Relaxed structures: Cs2SiH6

A uniaxial stress strained Cs2SiH6 along [001]. Positive strain is tensile. Indices refer to the conventional cell of the ordered crystal (Fm-3m). The atoms and the rest of the lattice relaxed, so that the only stress is the imposed one.

Cs2SiH6 (Fm-3m), relaxed in PBEsol (GPAW):
{"group": "Fm-3m", "cell": {"a": 8.323}, "sites": [["Cs", "8c", 0.25, 0.25, 0.25], ["H", "24e", 0, 0, 0.1947], ["Si", "4a", 0, 0, 0]]}

Cs2SiH6 (Fm-3m), relaxed in LDA (VASP):
{"group": "Fm-3m", "cell": {"a": 8.202}, "sites": [["Cs", "8c", 0.25, 0.25, 0.25], ["H", "24e", 0, 0, 0.197], ["Si", "4a", 0, 0, 0]]}

Cs2SiH6 (Fm-3m), relaxed in GAM (VASP):
{"group": "Fm-3m", "cell": {"a": 8.698}, "sites": [["Cs", "8c", 0.25, 0.25, 0.25], ["H", "24e", 0, 0, 0.1852], ["Si", "4a", 0, 0, 0]]}

Cs2SiH6 (Fm-3m), relaxed in MS2 (GPAW):
{"group": "Fm-3m", "cell": {"a": 8.473}, "sites": [["Cs", "8c", 0.25, 0.25, 0.25], ["H", "24e", 0, 0, 0.1896], ["Si", "4a", 0, 0, 0]]}

Cs2SiH6 (Fm-3m), -2% uniaxial strain along [001], relaxed in HSE06 (VASP):
{"group": "I4/mmm", "cell": {"a": 6.072, "c": 8.366}, "sites": [["Cs", "4d", 0, 0.5, 0.25], ["H", "4e", 0, 0, 0.1919], ["H", "8h", 0.1871, 0.1871, 0], ["Si", "2a", 0, 0, 0]]}

Cs2SiH6 (Fm-3m), -2% uniaxial strain along [001], relaxed in PBEsol (GPAW):
{"group": "I4/mmm", "cell": {"a": 5.922, "c": 8.157}, "sites": [["Cs", "4d", 0, 0.5, 0.25], ["H", "4e", 0, 0, 0.1986], ["H", "8h", 0.1934, 0.1934, 0], ["Si", "2a", 0, 0, 0]]}

Cs2SiH6 (Fm-3m), -2% uniaxial strain along [001], relaxed in r2SCAN (VASP):
{"group": "I4/mmm", "cell": {"a": 6.064, "c": 8.354}, "sites": [["Cs", "4d", 0, 0.5, 0.25], ["H", "4e", 0, 0, 0.1921], ["H", "8h", 0.1872, 0.1872, 0], ["Si", "2a", 0, 0, 0]]}

Cs2SiH6 (Fm-3m), -2% uniaxial strain along [001], relaxed in LDA (VASP):
{"group": "I4/mmm", "cell": {"a": 5.838, "c": 8.038}, "sites": [["Cs", "4d", 0, 0.5, 0.25], ["H", "4e", 0, 0, 0.2011], ["H", "8h", 0.1956, 0.1956, 0], ["Si", "2a", 0, 0, 0]]}

Cs2SiH6 (Fm-3m), -2% uniaxial strain along [001], relaxed in GAM (VASP):
{"group": "I4/mmm", "cell": {"a": 6.186, "c": 8.524}, "sites": [["Cs", "4d", 0, 0.5, 0.25], ["H", "4e", 0, 0, 0.1888], ["H", "8h", 0.1841, 0.1841, 0], ["Si", "2a", 0, 0, 0]]}

Cs2SiH6 (Fm-3m), -2% uniaxial strain along [001], relaxed in MS2 (GPAW):
{"group": "I4/mmm", "cell": {"a": 6.028, "c": 8.303}, "sites": [["Cs", "4d", 0, 0.5, 0.25], ["H", "4e", 0, 0, 0.1933], ["H", "8h", 0.1884, 0.1884, 0], ["Si", "2a", 0, 0, 0]]}

Cs2SiH6 (Fm-3m), -1% uniaxial strain along [001], relaxed in HSE06 (VASP):
{"group": "I4/mmm", "cell": {"a": 6.054, "c": 8.452}, "sites": [["Cs", "4d", 0, 0.5, 0.25], ["H", "4e", 0, 0, 0.19], ["H", "8h", 0.1877, 0.1877, 0], ["Si", "2a", 0, 0, 0]]}

Cs2SiH6 (Fm-3m), -1% uniaxial strain along [001], relaxed in PBEsol (GPAW):
{"group": "I4/mmm", "cell": {"a": 5.904, "c": 8.24}, "sites": [["Cs", "4d", 0, 0.5, 0.25], ["H", "4e", 0, 0, 0.1966], ["H", "8h", 0.1941, 0.1941, 0], ["Si", "2a", 0, 0, 0]]}

Cs2SiH6 (Fm-3m), -1% uniaxial strain along [001], relaxed in r2SCAN (VASP):
{"group": "I4/mmm", "cell": {"a": 6.046, "c": 8.439}, "sites": [["Cs", "4d", 0, 0.5, 0.25], ["H", "4e", 0, 0, 0.1902], ["H", "8h", 0.1878, 0.1878, 0], ["Si", "2a", 0, 0, 0]]}

Cs2SiH6 (Fm-3m), -1% uniaxial strain along [001], relaxed in LDA (VASP):
{"group": "I4/mmm", "cell": {"a": 5.819, "c": 8.12}, "sites": [["Cs", "4d", 0, 0.5, 0.25], ["H", "4e", 0, 0, 0.199], ["H", "8h", 0.1964, 0.1964, 0], ["Si", "2a", 0, 0, 0]]}

Cs2SiH6 (Fm-3m), -1% uniaxial strain along [001], relaxed in GAM (VASP):
{"group": "I4/mmm", "cell": {"a": 6.168, "c": 8.611}, "sites": [["Cs", "4d", 0, 0.5, 0.25], ["H", "4e", 0, 0, 0.187], ["H", "8h", 0.1847, 0.1847, 0], ["Si", "2a", 0, 0, 0]]}

Cs2SiH6 (Fm-3m), -1% uniaxial strain along [001], relaxed in MS2 (GPAW):
{"group": "I4/mmm", "cell": {"a": 6.009, "c": 8.388}, "sites": [["Cs", "4d", 0, 0.5, 0.25], ["H", "4e", 0, 0, 0.1914], ["H", "8h", 0.189, 0.189, 0], ["Si", "2a", 0, 0, 0]]}

Cs2SiH6 (Fm-3m), +1% uniaxial strain along [001], relaxed in HSE06 (VASP):
{"group": "I4/mmm", "cell": {"a": 6.018, "c": 8.622}, "sites": [["Cs", "4d", 0, 0.5, 0.25], ["H", "4e", 0, 0, 0.1864], ["H", "8h", 0.1888, 0.1888, 0], ["Si", "2a", 0, 0, 0]]}

Cs2SiH6 (Fm-3m), +1% uniaxial strain along [001], relaxed in PBEsol (GPAW):
{"group": "I4/mmm", "cell": {"a": 5.868, "c": 8.407}, "sites": [["Cs", "4d", 0, 0.5, 0.25], ["H", "4e", 0, 0, 0.1928], ["H", "8h", 0.1953, 0.1953, 0], ["Si", "2a", 0, 0, 0]]}

Cs2SiH6 (Fm-3m), +1% uniaxial strain along [001], relaxed in r2SCAN (VASP):
{"group": "I4/mmm", "cell": {"a": 6.009, "c": 8.609}, "sites": [["Cs", "4d", 0, 0.5, 0.25], ["H", "4e", 0, 0, 0.1866], ["H", "8h", 0.189, 0.189, 0], ["Si", "2a", 0, 0, 0]]}

Cs2SiH6 (Fm-3m), +1% uniaxial strain along [001], relaxed in LDA (VASP):
{"group": "I4/mmm", "cell": {"a": 5.78, "c": 8.284}, "sites": [["Cs", "4d", 0, 0.5, 0.25], ["H", "4e", 0, 0, 0.1951], ["H", "8h", 0.1978, 0.1978, 0], ["Si", "2a", 0, 0, 0]]}

Cs2SiH6 (Fm-3m), +1% uniaxial strain along [001], relaxed in GAM (VASP):
{"group": "I4/mmm", "cell": {"a": 6.134, "c": 8.784}, "sites": [["Cs", "4d", 0, 0.5, 0.25], ["H", "4e", 0, 0, 0.1835], ["H", "8h", 0.1858, 0.1858, 0], ["Si", "2a", 0, 0, 0]]}

Cs2SiH6 (Fm-3m), +1% uniaxial strain along [001], relaxed in MS2 (GPAW):
{"group": "I4/mmm", "cell": {"a": 5.973, "c": 8.557}, "sites": [["Cs", "4d", 0, 0.5, 0.25], ["H", "4e", 0, 0, 0.1877], ["H", "8h", 0.1901, 0.1901, 0], ["Si", "2a", 0, 0, 0]]}

Cs2SiH6 (Fm-3m), +2% uniaxial strain along [001], relaxed in HSE06 (VASP):
{"group": "I4/mmm", "cell": {"a": 6.005, "c": 8.708}, "sites": [["Cs", "4d", 0, 0.5, 0.25], ["H", "4e", 0, 0, 0.1847], ["H", "8h", 0.1892, 0.1892, 0], ["Si", "2a", 0, 0, 0]]}

Cs2SiH6 (Fm-3m), +2% uniaxial strain along [001], relaxed in PBEsol (GPAW):
{"group": "I4/mmm", "cell": {"a": 5.851, "c": 8.49}, "sites": [["Cs", "4d", 0, 0.5, 0.25], ["H", "4e", 0, 0, 0.191], ["H", "8h", 0.1959, 0.1959, 0], ["Si", "2a", 0, 0, 0]]}

Cs2SiH6 (Fm-3m), +2% uniaxial strain along [001], relaxed in r2SCAN (VASP):
{"group": "I4/mmm", "cell": {"a": 5.992, "c": 8.695}, "sites": [["Cs", "4d", 0, 0.5, 0.25], ["H", "4e", 0, 0, 0.1848], ["H", "8h", 0.1896, 0.1896, 0], ["Si", "2a", 0, 0, 0]]}

Cs2SiH6 (Fm-3m), +2% uniaxial strain along [001], relaxed in LDA (VASP):
{"group": "I4/mmm", "cell": {"a": 5.762, "c": 8.366}, "sites": [["Cs", "4d", 0, 0.5, 0.25], ["H", "4e", 0, 0, 0.1932], ["H", "8h", 0.1984, 0.1984, 0], ["Si", "2a", 0, 0, 0]]}

Cs2SiH6 (Fm-3m), +2% uniaxial strain along [001], relaxed in GAM (VASP):
{"group": "I4/mmm", "cell": {"a": 6.117, "c": 8.871}, "sites": [["Cs", "4d", 0, 0.5, 0.25], ["H", "4e", 0, 0, 0.1819], ["H", "8h", 0.1862, 0.1862, 0], ["Si", "2a", 0, 0, 0]]}

Cs2SiH6 (Fm-3m), +2% uniaxial strain along [001], relaxed in MS2 (GPAW):
{"group": "I4/mmm", "cell": {"a": 5.957, "c": 8.642}, "sites": [["Cs", "4d", 0, 0.5, 0.25], ["H", "4e", 0, 0, 0.186], ["H", "8h", 0.1907, 0.1907, 0], ["Si", "2a", 0, 0, 0]]}

Cs2SiH6 (Fm-3m), +2% uniaxial strain along [001], other dimensions held, relaxed in HSE06 (VASP):
{"group": "I4/mmm", "cell": {"a": 6.037, "c": 8.708}, "sites": [["Cs", "4d", 0, 0.5, 0.25], ["H", "4e", 0, 0, 0.1848], ["H", "8h", 0.1883, 0.1883, 0], ["Si", "2a", 0, 0, 0]]}

Cs2SiH6 (Fm-3m), +2% uniaxial strain along [001], other dimensions held, relaxed in PBEsol (GPAW):
{"group": "I4/mmm", "cell": {"a": 5.886, "c": 8.49}, "sites": [["Cs", "4d", 0, 0.5, 0.25], ["H", "4e", 0, 0, 0.1911], ["H", "8h", 0.1949, 0.1949, 0], ["Si", "2a", 0, 0, 0]]}

Cs2SiH6 (Fm-3m), +2% uniaxial strain along [001], other dimensions held, relaxed in r2SCAN (VASP):
{"group": "I4/mmm", "cell": {"a": 6.027, "c": 8.695}, "sites": [["Cs", "4d", 0, 0.5, 0.25], ["H", "4e", 0, 0, 0.1849], ["H", "8h", 0.1886, 0.1886, 0], ["Si", "2a", 0, 0, 0]]}

Cs2SiH6 (Fm-3m), +2% uniaxial strain along [001], other dimensions held, relaxed in LDA (VASP):
{"group": "I4/mmm", "cell": {"a": 5.8, "c": 8.366}, "sites": [["Cs", "4d", 0, 0.5, 0.25], ["H", "4e", 0, 0, 0.1934], ["H", "8h", 0.1973, 0.1973, 0], ["Si", "2a", 0, 0, 0]]}

Cs2SiH6 (Fm-3m), +2% uniaxial strain along [001], other dimensions held, relaxed in GAM (VASP):
{"group": "I4/mmm", "cell": {"a": 6.15, "c": 8.871}, "sites": [["Cs", "4d", 0, 0.5, 0.25], ["H", "4e", 0, 0, 0.1819], ["H", "8h", 0.1853, 0.1853, 0], ["Si", "2a", 0, 0, 0]]}

Cs2SiH6 (Fm-3m), +2% uniaxial strain along [001], other dimensions held, relaxed in MS2 (GPAW):
{"group": "I4/mmm", "cell": {"a": 5.991, "c": 8.642}, "sites": [["Cs", "4d", 0, 0.5, 0.25], ["H", "4e", 0, 0, 0.1861], ["H", "8h", 0.1897, 0.1897, 0], ["Si", "2a", 0, 0, 0]]}
